Relaxed structures: P31c Ge3N4(10-10) on F-43m CdS(110)

1 cell of Ge3N4(10-10) on 2 of CdS(110), with [0001] along [001]; the film is strained by +1.0% and −1.2% in the plane and +0.1% along its normal. The learned potential PET-MAD placed the film on the substrate, for up to three pairs of terminations. DFT then relaxed up to 6 Å on each side of the interface, with the rest of the substrate held and the rest of the film rigid, and the same atoms of each slab alone.

The interface (22 Cd, 36 Ge, 48 N and 22 S atoms), relaxed in r2SCAN+rVV10:
128
Lattice="0 5.862 0 -8.2902 0 0 0 0 56" pbc="T T F"
S -6.21 1.59 6.583
S -2.065 1.59 6.583
Cd -8.283 0.443 7.231
Cd -4.138 0.443 7.231
Cd -6.213 2.965 8.68
Cd -2.067 2.965 8.68
S -8.285 4.418 8.849
S -4.14 4.418 8.849
S -6.214 1.511 10.82
S -2.069 1.511 10.82
Cd -8.287 0.048 10.914
Cd -4.142 0.048 10.914
Cd -6.218 2.931 12.925
Cd -2.072 2.931 12.925
S -4.145 4.396 12.925
S 0 4.396 12.925
Cd -4.145 0 14.997
Cd 0 0 14.997
S -6.218 1.466 14.997
S -2.072 1.466 14.997
Cd -6.218 2.931 17.07
Cd -2.072 2.931 17.07
S -4.145 4.396 17.07
S 0 4.396 17.07
Cd -4.145 0 19.142
Cd 0 0 19.142
S -6.218 1.466 19.142
S -2.072 1.466 19.142
Cd -6.218 2.931 21.215
Cd -2.072 2.931 21.215
S -4.145 4.396 21.215
S 0 4.396 21.215
Cd -4.175 0.052 23.212
S -2.047 1.432 23.25
S -6.254 1.493 23.294
Cd -8.285 5.811 23.355
S -4.011 4.246 25.148
Cd -6.264 3.131 25.307
Cd -1.824 2.811 25.357
S -0.014 4.539 25.595
Cd -3.8 0.333 26.614
S -6.176 1.165 26.924
S -2.015 1.642 27.538
Cd -0.761 5.344 28.026
Ge -5.734 1.948 28.906
N -5.349 3.747 29.295
N -2.291 4.544 29.497
N -4.753 0.719 29.803
N -7.392 2.246 29.759
Ge -4.005 4.848 29.809
N -8.033 5.214 30.116
Ge -6.848 3.885 30.401
Ge -7.776 0.973 30.983
Ge -1.515 4.95 31.099
Ge -4.684 0.911 31.626
N -1.14 0.813 31.753
N -3.793 5.14 31.771
N -6.403 0.934 32.22
N -3.754 2.325 32.232
N -6.381 3.856 32.186
N -1.063 3.675 32.374
Ge -1.992 2.101 32.718
Ge -4.642 3.842 32.765
Ge -7.791 3.867 33.342
Ge -6.727 0.947 33.992
N -7.733 2.387 34.415
N -7.685 5.322 34.436
N -2.245 1.755 34.526
N -4.596 3.724 34.605
N -5.151 0.799 34.926
Ge -3.914 2.123 35.212
Ge -0.813 2.124 35.622
Ge -4.959 5.055 35.813
Ge -8.061 5.054 36.221
N -1.008 3.731 36.507
N -0.447 0.794 36.829
N -6.391 4.686 36.908
N -3.536 2.389 36.996
N -3.588 5.318 37.02
Ge -2.571 3.879 37.467
Ge -3.651 0.943 38.094
Ge -0.507 0.948 38.659
Ge -6.155 5.076 38.689
N -5.279 0.814 38.95
N -2.239 0.938 39.275
N -7.894 2.397 39.291
N -2.238 3.868 39.273
N -7.893 5.327 39.257
N -5.276 3.745 39.599
Ge -6.155 2.146 39.859
Ge -0.508 3.881 39.889
Ge -3.648 3.875 40.454
Ge -2.57 0.948 41.08
N -3.588 2.387 41.528
N -3.54 5.322 41.549
N -6.39 1.755 41.639
N -0.451 3.724 41.719
N -1.006 0.799 42.039
Ge -8.059 2.123 42.325
Ge -4.958 2.124 42.735
Ge -0.814 5.055 42.926
Ge -3.916 5.054 43.334
N -5.154 3.731 43.62
N -4.592 0.794 43.943
N -2.246 4.686 44.021
N -7.681 2.389 44.11
N -7.733 5.318 44.133
Ge -6.734 3.879 44.546
Ge -7.796 0.933 45.205
Ge -4.655 0.917 45.769
Ge -1.984 5.035 45.845
N -1.051 0.748 46.18
N -6.415 3.876 46.323
N -3.757 5.274 46.312
N -6.383 0.887 46.354
N -3.843 2.24 46.722
N -1.166 3.745 46.849
Ge -4.689 3.842 46.841
Ge -1.373 1.972 47.574
Ge -7.781 3.901 47.564
Ge -6.84 1.001 48.136
N -7.981 2.304 48.409
Ge -3.886 1.909 48.667
N -4.635 3.66 48.746
N -7.312 5.17 48.803
N -2.275 1.411 49.01
N -5.304 0.896 49.22
Ge -5.598 4.973 49.42

The strained slab of P31c Ge3N4(10-10) alone (36 Ge and 48 N atoms), relaxed in r2SCAN+rVV10:
84
Lattice="0 5.862 0 -8.2902 0 0 0 0 33.6" pbc="T T F"
Ge -5.587 2.042 6.715
N -5.293 3.815 6.871
N -2.255 4.342 7.044
N -4.623 0.717 7.319
N -7.307 2.244 7.291
Ge -3.871 4.823 7.404
N -7.983 5.245 7.656
Ge -6.84 3.946 7.936
Ge -7.791 0.972 8.519
Ge -1.374 4.897 8.496
N -1.168 0.803 9.239
Ge -4.687 0.898 9.224
N -3.842 5.158 9.348
N -6.383 3.833 9.718
N -6.414 0.957 9.753
N -3.759 2.33 9.764
N -1.038 3.659 9.874
Ge -1.985 2.095 10.232
Ge -4.656 3.838 10.308
Ge -7.799 3.86 10.868
Ge -6.733 0.945 11.529
N -7.734 2.382 11.945
N -7.686 5.318 11.966
N -2.247 1.751 12.057
N -4.597 3.72 12.136
N -5.153 0.794 12.457
Ge -3.916 2.119 12.742
Ge -0.815 2.119 13.153
Ge -4.961 5.05 13.343
Ge -8.062 5.049 13.752
N -1.01 3.726 14.037
N -0.448 0.79 14.36
N -6.393 4.681 14.438
N -3.538 2.385 14.527
N -3.589 5.313 14.55
Ge -2.572 3.874 14.998
Ge -3.652 0.939 15.625
Ge -0.508 0.944 16.189
Ge -6.156 5.071 16.22
N -5.28 0.81 16.48
N -2.24 0.933 16.805
N -7.895 2.392 16.821
N -2.24 3.863 16.803
N -7.894 5.323 16.787
N -5.278 3.74 17.129
Ge -6.157 2.142 17.389
Ge -0.509 3.876 17.42
Ge -3.65 3.87 17.984
Ge -2.572 0.943 18.611
N -3.589 2.382 19.058
N -3.541 5.318 19.08
N -6.391 1.751 19.17
N -0.452 3.72 19.249
N -1.008 0.794 19.57
Ge -8.061 2.119 19.855
Ge -4.96 2.119 20.266
Ge -0.815 5.05 20.457
Ge -3.917 5.049 20.865
N -5.155 3.726 21.15
N -4.593 0.79 21.473
N -7.683 2.385 21.64
N -2.248 4.681 21.552
N -7.734 5.313 21.664
Ge -6.735 3.875 22.076
Ge -7.798 0.928 22.735
Ge -4.656 0.912 23.299
Ge -1.985 5.03 23.376
N -1.053 0.743 23.711
N -3.759 5.269 23.842
N -6.384 0.882 23.885
N -6.416 3.871 23.853
N -3.844 2.236 24.253
N -1.167 3.741 24.38
Ge -4.69 3.837 24.372
Ge -1.374 1.967 25.104
Ge -7.782 3.897 25.095
Ge -6.841 0.997 25.667
N -7.983 2.3 25.939
Ge -3.888 1.905 26.198
N -4.636 3.656 26.277
N -7.314 5.166 26.334
N -2.276 1.407 26.541
N -5.305 0.892 26.751
Ge -5.6 4.969 26.951
